Relaxed point defects in ZnIn2SnO6 (R3)

Each is one defect in a periodic cell, named by the atoms that it adds and removes. Nearby atoms may have rearranged, and its site needn't be the most stable one. Unless it was free, the lattice is the bulk crystal's, which may come from another functional.

Sn in place of one O atom (In12O35Sn7Zn6, charge +5, atomic moments summing to 0.7 μB), loosely relaxed in r2SCAN:
60
Lattice="-2.694 7.7768 -4.7818 -5.3879 6.2214 4.7818 5.3879 6.2214 4.7818" pbc="T T T"
In -2.616 10.959 -1.626
O -4.649 10.716 -1.43
O -1.921 5.922 -1.343
O -1.619 9.224 -1.304
O 0.761 10.671 -1.307
Zn -2.648 7.655 -0.632
Zn 0.052 12.429 -0.587
Zn -5.338 12.467 -0.648
Sn -0.062 3.047 0.082
Sn 0.019 9.283 0.109
Sn -2.706 14.035 0.12
O 1.941 6.301 0.998
O -3.485 6.389 0.996
O -1.101 7.822 0.994
O 1.854 9.083 1.006
O -0.762 10.963 0.968
O -3.777 12.446 0.965
O 1.607 12.496 0.977
O -6.3 13.778 1.011
O -0.863 13.799 0.992
O -3.754 9.208 1.12
O -6.143 10.797 1.093
O 1.581 3.239 1.232
O -1.009 4.449 1.176
In -0.015 15.552 1.676
In -0.001 6.237 1.841
In -2.648 10.882 1.835
In 2.622 10.866 1.783
In -5.4 15.502 1.867
Zn -5.406 9.325 2.331
In 2.635 7.708 2.544
In -2.652 7.751 2.544
In -5.409 12.423 2.527
In -0.032 12.434 2.521
In -2.728 17.053 2.53
O 0.911 14.202 3.287
O -1.614 15.438 3.343
O 3.868 6.214 3.446
O 1.098 10.841 3.418
O 0.884 4.979 3.49
O -1.574 6.199 3.457
O 0.754 7.628 3.462
O -1.97 9.528 3.469
O -1.968 12.25 3.452
O -4.631 14.133 3.453
O 3.635 9.364 3.616
O -4.489 10.714 3.633
O -4.615 7.747 3.66
Zn -2.777 13.972 4.131
Zn -0.042 9.316 4.157
Sn -0.02 15.491 4.585
Sn -2.642 20.035 4.784
Sn -2.671 10.887 4.888
Sn 2.591 10.92 4.875
O -0.806 7.88 5.792
O 1.609 9.401 5.76
O -0.892 10.644 5.78
O -0.931 14.148 5.903
In -0.034 12.357 6.522
O 0.869 11.049 8.156

Sn in place of one O atom (In12O35Sn7Zn6, charge -1, atomic moments summing to 0.8 μB), loosely relaxed in r2SCAN:
60
Lattice="-2.694 7.7768 -4.7818 -5.3879 6.2214 4.7818 5.3879 6.2214 4.7818" pbc="T T T"
O -2.005 6.015 -1.506
O 0.774 10.631 -1.365
O -1.503 9.099 -1.34
O -4.931 10.84 -1.19
In -2.788 10.82 -1.111
Zn -2.725 7.684 -0.694
Zn 0.047 12.387 -0.707
Zn -5.461 12.62 -0.692
Sn 0.027 9.237 0.035
Sn -2.69 14.029 0.074
Sn 2.617 14.003 0.113
O -1.006 4.719 0.796
O -3.512 9.311 0.754
O -0.869 10.923 0.814
O 1.911 6.309 0.95
O -3.476 6.381 0.867
O 1.521 12.35 0.864
O -3.661 12.405 0.856
O -6.116 13.65 0.929
Sn -0.286 2.714 0.997
O -1.02 7.792 0.991
O 1.804 9.072 0.957
O -0.929 13.811 1.031
O -6.083 10.608 1.381
In 2.62 10.83 1.728
In -0.014 15.626 1.677
In 0.009 6.155 1.831
In -5.404 15.472 1.78
In -2.658 10.901 1.91
In -2.627 7.787 2.396
In -0.011 12.476 2.431
In 2.624 7.693 2.503
In -5.403 12.419 2.5
In -2.723 17.113 2.527
O -4.563 7.68 3.102
Zn -5.501 9.389 3.078
O 3.763 6.153 3.32
O 1.005 10.87 3.34
O -1.574 6.24 3.409
O 0.74 7.627 3.439
O -1.882 9.514 3.393
O 3.311 9.469 3.397
O -4.245 10.897 3.409
O -1.875 12.26 3.445
O -4.528 14.106 3.393
O 0.801 14.195 3.389
O -1.659 15.496 3.396
O 0.86 4.932 3.461
Zn -2.698 13.955 4.145
Zn -0.031 9.336 4.182
Sn 2.573 10.92 4.736
Sn -0.077 15.493 4.757
Sn -2.666 10.888 4.851
O -0.873 10.699 5.749
O -1.088 14.038 5.745
O -0.765 7.877 5.768
O -3.584 9.421 5.81
O 1.506 9.53 5.76
In 0.003 12.413 6.552
O 0.738 11.107 8.23

Sn in place of one Zn atom (In12O36Sn7Zn5, charge +2), loosely relaxed in r2SCAN:
60
Lattice="-2.694 7.7768 -4.7818 -5.3879 6.2214 4.7818 5.3879 6.2214 4.7818" pbc="T T T"
Sn -2.699 7.772 -4.749
In -2.708 10.921 -2.31
O -4.607 10.676 -1.359
O 0.752 10.718 -1.394
O -1.901 6.113 -1.331
O -1.64 9.294 -1.336
Zn -0.005 12.458 -0.663
Zn 0.005 3.12 -0.643
Zn -5.384 12.428 -0.646
Sn -2.694 7.781 -0.479
Sn 0.069 9.366 0.035
Sn -2.678 13.99 0.033
O -3.4 6.354 0.944
O -1.105 7.882 0.941
O -3.581 9.098 0.944
O -3.744 12.501 0.949
O -0.748 1.648 0.993
O -0.888 4.506 0.956
O 1.939 6.338 0.954
O 1.837 9.147 0.969
O -6.149 11.018 0.988
O -0.751 10.969 0.955
O 1.639 12.524 0.99
O -6.281 13.827 0.983
O -0.87 13.806 0.973
In -5.369 15.558 1.744
In 0.009 6.229 1.781
In -2.685 10.88 1.777
In 2.683 10.889 1.776
In -0.006 15.546 1.762
In 2.697 7.773 2.511
In -0.025 12.41 2.472
In -5.34 12.45 2.475
In -2.7 17.112 2.504
In -2.692 7.774 2.676
O 0.812 4.854 3.402
O -1.578 6.178 3.406
O 3.802 6.206 3.416
O -4.633 7.61 3.411
O 0.764 7.614 3.393
O -1.87 9.54 3.41
O 3.515 9.547 3.396
O -4.273 10.86 3.387
O 1.13 10.893 3.425
O -1.916 12.271 3.403
O -4.6 14.205 3.414
O -1.583 15.515 3.397
O 0.849 14.146 3.455
Zn -2.699 13.977 4.132
Zn 0.005 9.339 4.155
Sn 2.693 10.819 4.829
Sn -2.693 10.899 4.822
Sn -0.074 15.59 4.832
O -0.732 7.872 5.742
O -3.759 9.406 5.745
O -0.877 10.71 5.746
O 1.623 9.4 5.762
O -1.051 14.079 5.754
In -0.01 12.442 6.564
O 0.823 11.086 8.177

Sn in place of one In atom (In11O36Sn7Zn6, charge +1), relaxed in r2SCAN:
60
Lattice="-2.694 7.7768 -4.7818 -5.3879 6.2214 4.7818 5.3879 6.2214 4.7818" pbc="T T T"
Sn -2.684 7.763 -4.744
In -2.69 10.898 -2.277
O -1.591 9.324 -1.354
O 0.77 10.728 -1.364
O -1.918 6.053 -1.35
O -4.596 10.711 -1.343
Zn -2.693 7.781 -0.718
Zn 0.006 3.104 -0.629
Zn -5.388 12.441 -0.627
Zn -0.003 12.459 -0.632
Sn -2.683 4.667 0.048
Sn -5.397 9.322 0.042
Sn -0.004 9.347 0.043
Sn -2.684 14.023 0.039
O -0.728 1.66 0.95
O -3.772 12.546 0.941
O -0.884 4.503 0.992
O -3.423 6.349 1.026
O 1.963 6.322 0.975
O -1.097 7.867 1.021
O -3.572 9.123 1.024
O 1.793 9.149 0.99
O -6.131 10.976 0.986
O -0.757 10.989 0.983
O 1.638 12.519 0.981
O -6.274 13.817 0.98
O -0.874 13.821 0.968
In 0.026 6.228 1.774
In -2.709 10.921 1.76
In 2.692 10.883 1.788
In -5.386 15.555 1.785
In 0.014 15.556 1.779
Sn -2.696 7.779 2.441
In 2.701 7.786 2.516
In -5.395 12.443 2.507
In 0.001 12.444 2.503
In -2.69 17.094 2.523
O 0.788 4.879 3.418
O 3.827 6.217 3.413
O -1.641 6.284 3.388
O -4.519 7.61 3.384
O 0.775 7.617 3.415
O -1.925 9.44 3.381
O 3.515 9.525 3.425
O -4.281 10.866 3.406
O 1.105 10.884 3.447
O -1.919 12.24 3.408
O -4.595 14.182 3.442
O 0.813 14.19 3.423
O -1.588 15.514 3.421
Zn -0.001 9.338 4.163
Zn -2.702 13.981 4.157
Sn -2.708 10.878 4.813
O -0.891 10.674 5.722
O -0.745 7.879 5.764
O -3.758 9.409 5.753
O 1.648 9.426 5.781
O -1.051 14.066 5.764
In -0.024 12.407 6.546
O 0.812 11.079 8.191

In in place of one O atom (In13O35Sn6Zn6, charge +1), loosely relaxed in r2SCAN:
60
Lattice="-2.694 7.7768 -4.7818 -5.3879 6.2214 4.7818 5.3879 6.2214 4.7818" pbc="T T T"
Sn -2.656 7.596 -4.598
In -2.681 10.976 -1.778
O -1.899 5.97 -1.334
O -1.631 9.257 -1.323
O 0.727 10.684 -1.344
O -4.669 10.795 -1.286
Zn -2.67 7.683 -0.613
Zn 0.042 12.438 -0.58
Zn -5.343 12.527 -0.599
Sn -2.742 4.687 0.104
Sn 0.018 9.31 0.079
Sn -2.684 14.042 0.107
In -0.39 2.484 0.272
O 1.899 6.306 0.97
O -3.469 6.366 0.987
O -1.086 7.841 0.973
O 1.824 9.078 1.004
O -0.764 10.947 0.985
O 1.568 12.336 0.972
O -3.692 12.483 0.964
O -6.092 13.666 1.007
O -0.889 13.792 1.028
O 1.516 3.163 1.107
O -0.953 4.466 1.113
O -3.696 9.231 1.053
O -6.117 10.752 1.165
In 0.031 15.612 1.627
In -0.02 6.222 1.809
In 2.659 10.811 1.838
In -2.649 10.909 1.846
In -5.428 15.507 1.813
In 2.644 7.684 2.527
In -2.654 7.776 2.51
Zn -5.315 9.405 2.524
In -0.013 12.44 2.535
In -2.741 17.095 2.543
In -5.35 12.447 2.56
O -4.604 7.739 3.312
O -1.552 6.228 3.436
O 3.801 6.164 3.395
O 1.111 10.855 3.434
O 0.889 14.175 3.373
O -1.608 15.482 3.355
O 0.885 4.957 3.467
O 0.757 7.639 3.457
O 3.565 9.418 3.5
O -1.917 9.519 3.47
O -4.308 10.854 3.457
O -1.919 12.253 3.482
O -4.585 14.186 3.462
Zn -0.031 9.355 4.212
Zn -2.714 13.973 4.165
Sn -0.022 15.501 4.643
Sn -2.753 10.844 4.879
O -0.796 7.891 5.793
O 1.5 9.499 5.78
O -0.966 10.697 5.812
O -0.999 14.12 5.828
In -0.019 12.398 6.608
O 0.829 11.045 8.255

In in place of one O atom (In13O35Sn6Zn6, charge +3), loosely relaxed in r2SCAN:
60
Lattice="-2.694 7.7768 -4.7818 -5.3879 6.2214 4.7818 5.3879 6.2214 4.7818" pbc="T T T"
In -2.631 10.993 -1.724
O -4.643 10.729 -1.367
O -1.913 5.965 -1.345
O -1.629 9.261 -1.3
O 0.766 10.681 -1.314
Zn -2.663 7.678 -0.627
Zn 0.048 12.418 -0.571
Zn -5.348 12.485 -0.64
Sn 0.009 9.304 0.096
Sn -2.688 14.049 0.104
In -0.294 2.642 0.259
O -3.758 12.488 0.948
O 1.929 6.308 0.985
O -3.474 6.361 0.985
O -1.1 7.831 0.978
O 1.831 9.091 0.996
O -0.775 10.966 0.987
O 1.603 12.459 0.993
O -6.287 13.782 0.994
O -0.869 13.805 1.013
O -0.982 4.456 1.148
O -3.747 9.207 1.124
O -6.129 10.802 1.123
O 1.554 3.206 1.168
In 0.082 15.536 1.68
In -0.011 6.224 1.806
In 2.645 10.843 1.813
In -5.41 15.53 1.846
In -2.678 10.909 1.855
In 2.638 7.706 2.532
In -2.657 7.753 2.532
Zn -5.345 9.382 2.504
In -5.394 12.449 2.524
In -0.029 12.431 2.542
In -2.707 17.057 2.515
O -1.562 6.203 3.446
O 3.836 6.172 3.418
O 0.75 7.638 3.447
O 1.108 10.851 3.435
O -4.622 14.172 3.439
O 0.888 14.189 3.353
O -1.599 15.452 3.36
O 0.9 4.985 3.483
O -4.606 7.645 3.48
O 3.581 9.414 3.519
O -1.939 9.514 3.465
O -4.355 10.834 3.482
O -1.934 12.259 3.48
Zn -2.759 13.971 4.144
Zn -0.036 9.341 4.17
Sn -0.028 15.505 4.649
Sn -2.684 20.055 4.813
Sn -2.739 10.849 4.873
Sn 2.642 10.906 4.872
O -0.798 7.885 5.792
O 1.631 9.391 5.768
O -0.92 10.661 5.779
O -0.951 14.162 5.917
In -0.025 12.376 6.539
O 0.845 11.026 8.203

In in place of one O atom (In13O35Sn6Zn6, charge +5), loosely relaxed in r2SCAN:
60
Lattice="-2.694 7.7768 -4.7818 -5.3879 6.2214 4.7818 5.3879 6.2214 4.7818" pbc="T T T"
In -2.705 10.866 -2.266
O -1.934 6.05 -1.365
O -1.584 9.28 -1.34
O -4.622 10.677 -1.345
Zn 0.094 12.325 -0.793
Zn -5.473 12.382 -0.703
Zn 0.016 3.071 -0.61
Zn -2.712 7.745 -0.61
Sn -8.019 13.966 0.035
Sn -2.693 4.678 0.072
Sn -5.37 9.288 0.054
Sn -0.057 9.374 0.083
O -0.842 4.437 0.934
O -3.581 9.027 0.942
O 1.712 12.421 0.853
O -0.707 1.589 0.992
O 2.066 6.223 0.991
O -3.439 6.317 0.972
O -1.066 7.866 0.991
O -6.053 10.965 0.971
O -0.778 11.075 0.983
O -6.195 13.71 0.953
O 1.64 9.184 1.208
O -3.513 12.589 1.179
O -1.048 13.869 1.158
In 0.033 6.209 1.59
In -2.708 10.698 1.691
In 2.782 10.846 1.788
In -5.486 15.479 1.789
In 0.08 15.599 1.772
In 0.245 12.426 2.339
In -2.675 7.702 2.526
In -5.439 12.355 2.534
In -2.704 14.048 2.497
In 2.736 7.767 2.865
O 0.923 4.821 3.31
O -1.603 6.059 3.319
O 0.73 7.61 3.35
O -4.586 7.598 3.432
O -1.841 9.566 3.397
O -4.099 10.949 3.4
O 1.134 10.9 3.42
O 0.713 14.157 3.395
O -4.592 16.812 3.36
O 3.822 6.142 3.459
O 3.553 9.56 3.452
O -4.518 14.061 3.557
O -1.738 15.537 3.573
Zn 0.058 9.387 4.024
Sn 0.001 6.142 4.525
Sn -2.723 10.699 4.92
Zn -2.789 14.135 4.965
O -3.815 9.296 5.745
O 1.613 9.352 5.718
O -0.866 10.724 5.672
O -0.758 7.657 5.84
O -1.07 14.125 5.88
In 0.016 12.459 6.556
In -0.012 9.404 7.216
O 0.801 11.079 8.141

In in place of one O atom (In13O35Sn6Zn6, charge -1), loosely relaxed in r2SCAN:
60
Lattice="-2.694 7.7768 -4.7818 -5.3879 6.2214 4.7818 5.3879 6.2214 4.7818" pbc="T T T"
O -1.98 6.001 -1.48
O -1.503 9.107 -1.327
O 0.775 10.64 -1.345
O -4.962 10.845 -1.149
In -2.794 10.858 -1.038
Zn -2.701 7.673 -0.658
Zn 0.068 12.395 -0.672
Zn -5.447 12.634 -0.668
Sn 0.038 9.229 0.057
Sn 2.645 14.035 0.069
Sn -2.66 14.05 0.081
O -0.908 4.635 0.738
O -3.516 9.301 0.81
O -3.446 6.357 0.902
O -0.818 10.932 0.866
O -3.637 12.413 0.869
O 1.572 12.416 0.893
O -6.134 13.655 0.944
O 1.919 6.302 0.963
O -1.021 7.767 0.99
O 1.824 9.083 0.989
O -0.892 13.831 1.048
In -0.303 2.613 1.111
O -6.094 10.615 1.391
In -0.034 15.644 1.746
In 0.007 6.115 1.826
In 2.622 10.849 1.751
In -5.391 15.475 1.801
In -2.627 10.909 1.939
In -2.621 7.789 2.426
In 2.627 7.688 2.524
In -5.39 12.43 2.513
In 0.01 12.475 2.459
In -2.723 17.12 2.55
Zn -5.469 9.423 3.001
O -4.578 7.716 3.137
O 3.783 6.147 3.323
O -1.56 6.234 3.412
O 0.742 7.647 3.443
O -1.867 9.51 3.412
O -4.238 10.896 3.41
O 1.062 10.864 3.361
O -4.515 14.111 3.41
O 0.818 14.188 3.42
O -1.658 15.489 3.414
O 0.896 4.957 3.475
O 3.415 9.393 3.5
O -1.853 12.251 3.477
Zn -0.012 9.353 4.201
Zn -2.69 13.939 4.168
Sn 2.634 10.895 4.765
Sn -0.071 15.486 4.778
Sn -2.689 10.858 4.875
O -3.652 9.338 5.733
O -0.752 7.882 5.791
O 1.522 9.53 5.778
O -0.886 10.684 5.768
O -1.08 14.035 5.761
In 0.009 12.408 6.534
O 0.757 11.127 8.223

In in place of one O atom (In13O35Sn6Zn6, charge -3), loosely relaxed in r2SCAN:
60
Lattice="-2.694 7.7768 -4.7818 -5.3879 6.2214 4.7818 5.3879 6.2214 4.7818" pbc="T T T"
In -2.626 10.937 -2.297
O -1.623 9.304 -1.452
O -1.969 5.987 -1.391
O -4.494 10.712 -1.394
O 0.813 10.686 -1.42
Zn -2.667 7.753 -0.665
Zn -5.352 12.378 -0.686
Zn 0.01 12.354 -0.606
Sn -0.015 9.257 -0.087
Sn -5.322 9.357 0.02
Sn -8.041 13.896 0.05
Sn -2.669 4.647 0.055
Sn -2.716 13.986 0.153
O -0.529 14.266 0.355
O -1.075 7.77 0.85
O -0.723 10.906 0.825
O -3.956 12.247 0.837
O -0.642 1.636 0.916
O -3.525 9.086 0.926
O -6.281 10.907 0.918
O -0.873 4.51 0.993
O -3.425 6.3 0.959
O 1.652 12.454 1.02
O -6.272 13.784 0.955
O 1.645 9.099 1.052
O 2.017 6.259 1.533
In -2.654 10.809 1.723
In -5.44 15.579 1.678
In 2.635 10.734 1.807
In 0.134 15.58 1.81
In -0.029 6.24 1.853
In -5.48 12.335 2.412
In -2.683 17.155 2.429
In -2.676 7.716 2.48
In 0.002 12.342 2.567
In -2.421 13.651 2.839
O -4.755 14.154 3.237
In 2.574 7.558 3.288
O -1.926 9.455 3.313
O -4.454 10.764 3.312
O -1.421 15.733 3.321
O 3.981 6.016 3.374
O -1.603 6.158 3.428
O 0.517 7.669 3.407
O 1.143 10.784 3.438
O 0.883 14.22 3.408
O 0.792 4.836 3.517
O -4.54 7.535 3.458
O 3.486 9.419 3.487
Zn -5.348 9.243 4.129
Zn -0.123 9.389 4.147
Sn -2.727 11.014 4.73
Zn -2.616 13.883 5.198
O -0.852 8.063 5.661
O -3.755 9.487 5.723
O -0.792 10.753 5.701
O 1.71 9.407 5.759
O -0.87 14.233 5.995
In 0.038 12.454 6.567
O 0.899 11.04 8.181

In in place of one O atom (In13O35Sn6Zn6, charge +2, atomic moments summing to 0.8 μB), loosely relaxed in r2SCAN:
60
Lattice="-2.694 7.7768 -4.7818 -5.3879 6.2214 4.7818 5.3879 6.2214 4.7818" pbc="T T T"
In -2.655 10.986 -1.736
O -1.909 5.968 -1.344
O -1.632 9.258 -1.308
O 0.746 10.68 -1.327
O -4.66 10.763 -1.332
Zn -2.668 7.678 -0.62
Zn 0.047 12.428 -0.574
Zn -5.354 12.507 -0.619
Sn 0.013 9.306 0.09
Sn 2.712 13.841 0.098
Sn -2.687 14.045 0.107
In -0.334 2.577 0.267
O 1.919 6.311 0.976
O -3.468 6.363 0.984
O -1.09 7.832 0.976
O 1.83 9.084 0.997
O -0.77 10.958 0.985
O 1.584 12.405 0.981
O -3.729 12.483 0.952
O -6.193 13.724 0.995
O -0.882 13.799 1.023
O 1.537 3.186 1.143
O -0.966 4.458 1.126
O -3.723 9.22 1.089
O -6.125 10.786 1.136
In 0.058 15.572 1.65
In -0.011 6.22 1.807
In 2.652 10.831 1.817
In -5.418 15.516 1.832
In -2.665 10.908 1.851
In 2.642 7.699 2.53
In -2.649 7.763 2.521
Zn -5.325 9.375 2.507
In -5.377 12.442 2.535
In -0.02 12.436 2.538
In -2.725 17.075 2.533
O -1.553 6.211 3.439
O 3.822 6.169 3.408
O -4.59 7.679 3.406
O 1.109 10.85 3.431
O 0.885 14.185 3.363
O -1.611 15.462 3.364
O 0.895 4.973 3.475
O 0.754 7.64 3.454
O 3.577 9.418 3.513
O -1.928 9.518 3.467
O -4.337 10.836 3.471
O -1.927 12.257 3.481
O -4.612 14.174 3.45
Zn -2.75 13.967 4.14
Zn -0.036 9.349 4.199
Sn -0.03 15.506 4.645
Sn -2.746 10.847 4.876
Sn 2.643 10.908 4.874
O -0.797 7.887 5.795
O 1.563 9.448 5.778
O -0.942 10.679 5.795
O -0.955 14.156 5.9
In -0.017 12.383 6.571
O 0.832 11.038 8.23

In in place of one O atom (In13O35Sn6Zn6, charge +4, atomic moments summing to 0.7 μB), loosely relaxed in r2SCAN:
60
Lattice="-2.694 7.7768 -4.7818 -5.3879 6.2214 4.7818 5.3879 6.2214 4.7818" pbc="T T T"
In -2.624 10.978 -1.721
O -4.648 10.713 -1.418
O -1.912 5.942 -1.337
O -1.63 9.246 -1.3
O 0.769 10.676 -1.292
Zn -2.655 7.664 -0.628
Zn 0.042 12.421 -0.57
Zn -5.34 12.465 -0.643
In -0.079 2.969 0.076
Sn 0.008 9.295 0.11
Sn -2.705 14.037 0.115
O 1.933 6.304 0.996
O -3.475 6.373 0.988
O -1.103 7.826 0.992
O 1.839 9.084 1.002
O -0.772 10.962 0.991
O -3.776 12.464 0.964
O 1.612 12.477 0.993
O -6.299 13.787 1.015
O -0.87 13.795 1.002
O -3.755 9.201 1.117
O -6.139 10.806 1.087
O 1.617 3.239 1.24
O -1.016 4.448 1.203
In 0.007 15.544 1.674
In -0.01 6.228 1.829
In 2.634 10.847 1.806
In -2.672 10.888 1.848
In -5.399 15.513 1.868
Zn -5.403 9.347 2.369
In -2.656 7.749 2.543
In 2.629 7.707 2.544
In -5.4 12.43 2.53
In -0.031 12.427 2.532
In -2.724 17.055 2.53
O 0.904 14.198 3.301
O -1.61 15.437 3.346
O 1.1 10.85 3.434
O 0.885 4.979 3.495
O -1.575 6.199 3.462
O 3.845 6.2 3.453
O 0.743 7.628 3.457
O 3.575 9.399 3.542
O -1.953 9.519 3.474
O -4.419 10.76 3.55
O -1.955 12.256 3.467
O -4.631 14.149 3.455
O -4.613 7.659 3.554
Zn -2.775 13.971 4.144
Zn -0.035 9.328 4.162
Sn -0.021 15.493 4.601
Sn -2.656 20.039 4.798
Sn -2.688 10.874 4.889
Sn 2.622 10.906 4.877
O -0.799 7.88 5.798
O 1.613 9.391 5.759
O -0.893 10.662 5.789
O -0.939 14.154 5.904
In -0.019 12.375 6.544
O 0.86 11.028 8.182

In in place of one O atom (In13O35Sn6Zn6, charge -2, atomic moments summing to 0.8 μB), loosely relaxed in r2SCAN:
60
Lattice="-2.694 7.7768 -4.7818 -5.3879 6.2214 4.7818 5.3879 6.2214 4.7818" pbc="T T T"
In -2.643 10.924 -2.29
O -1.946 5.983 -1.383
O -1.614 9.297 -1.442
O -4.541 10.7 -1.4
O 0.797 10.698 -1.416
Zn -5.356 12.386 -0.684
Zn -2.666 7.739 -0.648
Zn -0.003 12.375 -0.626
Sn -0.014 9.274 -0.072
Sn -5.341 9.333 0.006
Sn -2.666 4.644 0.061
Sn -8.038 13.9 0.051
Sn -2.723 14.014 0.134
O -0.538 14.26 0.343
O -0.739 10.924 0.846
O -3.95 12.254 0.835
O -0.636 1.637 0.925
O -1.081 7.8 0.876
O -3.553 9.065 0.928
O -6.252 10.892 0.925
O -0.868 4.498 0.993
O -3.407 6.301 0.97
O 1.666 9.099 1.033
O 1.667 12.442 1.012
O -6.265 13.783 0.967
O 1.988 6.227 1.541
In -2.686 10.796 1.657
In -5.441 15.576 1.695
In 2.663 10.728 1.809
In 0.131 15.572 1.797
In -0.058 6.238 1.853
In -5.467 12.35 2.423
In -2.693 17.142 2.438
In -2.668 7.763 2.504
In 0.058 12.344 2.544
In -2.397 13.596 2.797
In 2.578 7.568 3.282
O -1.924 9.571 3.304
O -4.376 10.804 3.33
O -4.682 14.157 3.273
O -1.488 15.618 3.322
O 3.987 6.03 3.368
O -1.618 6.184 3.438
O 0.515 7.686 3.395
O 1.159 10.78 3.433
O 0.89 14.219 3.395
O 0.765 4.831 3.521
O -4.534 7.548 3.453
O 3.511 9.42 3.489
Zn -5.325 9.264 4.137
Zn -0.113 9.406 4.158
Sn -2.732 11.019 4.784
Zn -2.67 13.842 5.191
O -0.865 8.076 5.655
O -3.753 9.484 5.721
O -0.81 10.764 5.689
O 1.698 9.404 5.773
O -0.907 14.184 5.924
In 0.057 12.453 6.569
O 0.891 11.023 8.186

In in place of one Zn atom (In13O36Sn6Zn5, charge +1), loosely relaxed in r2SCAN:
60
Lattice="-2.694 7.7768 -4.7818 -5.3879 6.2214 4.7818 5.3879 6.2214 4.7818" pbc="T T T"
Sn -2.694 7.772 -4.748
In -2.701 10.922 -2.303
O -1.873 6.017 -1.358
O -1.573 9.364 -1.366
O -4.605 10.689 -1.363
O 0.783 10.734 -1.372
Zn -0.007 12.457 -0.651
Zn 0.007 3.113 -0.644
In -2.693 7.779 -0.576
Zn -5.385 12.432 -0.644
Sn 0.053 9.365 0.035
Sn -2.686 13.999 0.029
O -0.743 1.641 0.999
O -0.88 4.496 0.965
O -3.408 6.313 0.975
O 1.941 6.332 0.962
O -1.066 7.894 0.971
O -3.608 9.122 0.971
O 1.831 9.152 0.976
O -6.143 11.007 0.974
O -0.751 10.984 0.963
O -3.745 12.508 0.952
O 1.644 12.529 1
O -6.28 13.826 0.991
O -0.883 13.809 0.964
In 0.002 6.236 1.775
In -2.695 10.872 1.77
In 2.697 10.887 1.787
In -0.007 15.537 1.774
In -5.378 15.566 1.764
In 2.696 7.765 2.51
In -5.346 12.443 2.48
In -0.029 12.415 2.481
In -2.694 17.119 2.502
In -2.692 7.775 2.599
O 0.812 4.867 3.4
O -1.583 6.19 3.411
O 3.806 6.2 3.416
O -4.618 7.606 3.417
O 0.77 7.615 3.402
O -1.874 9.533 3.409
O 3.509 9.508 3.417
O -4.275 10.86 3.396
O 1.119 10.885 3.425
O -1.93 12.271 3.401
O -4.592 14.198 3.417
O 0.759 14.167 3.424
O -1.605 15.535 3.411
Zn -2.7 13.987 4.138
Zn 0 9.337 4.15
Sn 2.699 10.83 4.827
Sn -2.694 10.897 4.814
Sn -0.06 15.574 4.824
O -0.742 7.876 5.747
O -3.753 9.414 5.74
O -0.879 10.714 5.746
O 1.628 9.393 5.761
O -1.061 14.073 5.759
In 0.002 12.444 6.562
O 0.822 11.084 8.19

In in place of one Sn atom (In13O36Sn5Zn6, charge -1), relaxed in r2SCAN:
60
Lattice="-2.694 7.7768 -4.7818 -5.3879 6.2214 4.7818 5.3879 6.2214 4.7818" pbc="T T T"
In -2.695 7.78 -4.685
In -2.704 10.897 -2.268
O -1.921 6.059 -1.366
O -1.589 9.307 -1.371
O 0.778 10.702 -1.372
O -4.619 10.731 -1.341
Zn -0.013 3.086 -0.615
Zn -2.703 7.777 -0.633
Zn 0.037 12.449 -0.628
Zn -5.416 12.462 -0.615
Sn -2.701 4.672 0.041
Sn -5.389 9.329 0.038
Sn -0.001 9.331 0.035
Sn -2.689 13.991 0.035
O -0.766 1.757 0.991
O -0.891 4.521 0.972
O -3.453 6.327 0.965
O 1.934 6.325 0.958
O -1.062 7.861 0.98
O 1.801 9.143 0.985
O -3.572 9.152 0.953
O -6.136 10.964 0.998
O -0.769 10.965 0.972
O -3.724 12.511 0.98
O 1.565 12.454 0.987
O -6.177 13.786 0.985
O -0.894 13.827 0.985
In 0.003 6.232 1.788
In -2.699 10.873 1.786
In 2.685 10.89 1.781
In -5.385 15.544 1.775
In 0.009 15.56 1.779
In -2.701 7.773 2.507
In 2.697 7.776 2.51
In -5.382 12.443 2.509
In 0 12.433 2.501
In -2.687 17.111 2.507
O 0.826 4.852 3.419
O -1.579 6.206 3.417
O 3.757 6.198 3.373
O 0.774 7.61 3.417
O -4.601 7.651 3.372
O -1.883 9.519 3.422
O 3.495 9.535 3.413
O -4.287 10.864 3.423
O 1.094 10.863 3.434
O -1.914 12.267 3.415
O -4.567 14.182 3.437
O 0.808 14.19 3.409
O -1.59 15.526 3.417
Zn -0.004 9.33 4.165
Zn -2.689 13.992 4.161
Sn -2.693 10.889 4.824
O 1.634 9.404 5.742
O -1.06 14.068 5.743
O -0.735 7.874 5.761
O -3.738 9.421 5.773
O -0.885 10.711 5.752
In -0.002 12.442 6.627
O 0.836 11.047 8.156
